Relaxed surfaces of PbSBiAs (R3m)

Miller indices refer to the conventional cell with roughly a = 4.2 Å, c = 21.4 Å. A slab's termination, or an adsorbate's site, needn't be the most stable one. Unless it was free, the lattice is the bulk crystal's, which may come from another functional.

A (10-14) slab (5 As, 5 Bi, 5 Pb and 5 S atoms), relaxed in r2SCAN+rVV10 with the first 4 atoms held:
20
Lattice="4.1688 0 0 0 8.6966 0 0 0 26.692" pbc="T T F"
Pb 0 4.021 13.244
Bi 0 8.346 13.259
As 2.084 1.539 13.448
S 2.084 5.892 13.445
Pb 0 8.447 7.427
S 2.084 1.522 7.526
As 2.084 5.872 7.508
Bi 0 4.033 7.555
S 0 3.685 10.186
Bi 2.084 6.158 10.328
As 0 8.042 10.334
Pb 2.084 1.745 10.358
As 0 3.666 16.282
Bi 2.084 1.758 16.394
S 0 8.066 16.41
Pb 2.084 6.141 16.455
S 2.084 1.474 19.126
Bi 0 4.043 19.118
Pb 0 8.339 19.175
As 2.084 5.843 19.36

A (11-20) slab (7 As, 7 Bi, 7 Pb and 7 S atoms), relaxed in r2SCAN+rVV10:
28
Lattice="7.2206 0 0 2.4069 7.2429 0 0 0 26.9665" pbc="T T F"
As 7.225 5.072 7.237
Pb 0.186 0.009 7.326
S 2.313 1.493 7.448
Bi 5.05 3.556 7.409
S 5.961 1.615 9.1
Bi 1.223 3.567 9.21
As 3.569 5.126 9.228
Pb 6.087 7.103 9.154
Pb 0.027 0.071 11.448
Bi 4.797 3.728 11.448
As 7.151 5.074 11.431
S 2.287 1.449 11.454
S 5.937 1.567 13.483
Bi 8.361 3.554 13.483
As 3.464 5.193 13.483
Pb 6.011 7.216 13.483
Pb 0.027 0.071 15.518
S 2.287 1.449 15.512
Bi 4.797 3.728 15.518
As 7.151 5.074 15.536
As 3.569 5.126 17.738
Bi 1.223 3.567 17.756
Pb 6.087 7.103 17.813
S 5.961 1.615 17.866
S 2.313 1.493 19.519
Pb 0.186 0.009 19.641
Bi 5.05 3.556 19.557
As 7.225 5.072 19.73

A (10-17) slab (7 As, 7 Bi, 7 Pb and 7 S atoms), relaxed in r2SCAN+rVV10 with the first 12 atoms held:
28
Lattice="4.1688 0 0 -2.0844 11.1096 0 0 0 30.0926" pbc="T T F"
S 2.084 4.772 11.937
Pb 0 2.916 12.25
As 2.084 0.582 13.119
Bi 2.084 9.822 13.448
S 0 7.509 14.291
Pb 2.084 5.653 14.604
As 0 3.319 15.473
Bi 2.084 1.449 15.801
S 2.084 10.247 16.645
Pb 0 8.391 16.957
As 2.084 6.057 17.826
Bi 0 4.187 18.155
S -0.001 10.46 7.365
Pb 2.083 8.78 7.693
As -0.001 6.192 8.555
Bi 2.083 4.468 9.173
S 0 2.105 9.625
Pb 2.084 0.301 9.895
As 2.084 9.024 10.696
Bi -0.002 7.217 11.132
S 2.087 1.94 19.035
Pb 0.002 0.094 19.485
As 0.003 8.785 20.011
Bi 2.086 6.94 20.461
S 0.002 4.665 21.117
Pb 2.086 2.922 21.591
As 0.005 0.489 22.499
Bi 0.004 9.799 22.646

A (1 0 -1 10) slab (7 As, 7 Bi, 7 Pb and 7 S atoms), relaxed in r2SCAN+rVV10 with the first 12 atoms held:
28
Lattice="4.1688 0 0 0 14.0458 0 0 0 26.2728" pbc="T T F"
S 0 0.372 10.953
As 2.084 7.391 10.959
Bi 0 5.603 11.596
Pb 2.084 12.64 11.572
S 2.084 3.465 12.815
As 0 10.485 12.82
Pb 0 1.688 13.434
Bi 2.084 8.696 13.458
S 0 6.558 14.677
As 2.084 13.578 14.682
Pb 2.084 4.781 15.296
Bi 0 11.79 15.319
As 2.084 1.379 7.389
S 0 8.427 7.365
Pb 2.084 6.806 7.931
Bi 0 13.808 8.236
As 0 4.449 9.084
S 2.084 11.422 9.192
Pb 0 9.677 9.737
Bi 2.084 2.741 9.779
As 0 2.541 16.405
S 2.084 9.625 16.537
Bi 2.084 0.797 17.144
Pb 0 7.745 17.099
S 0 12.575 18.342
As 2.084 5.711 18.422
Bi 0 3.956 18.828
Pb 2.084 10.967 18.922
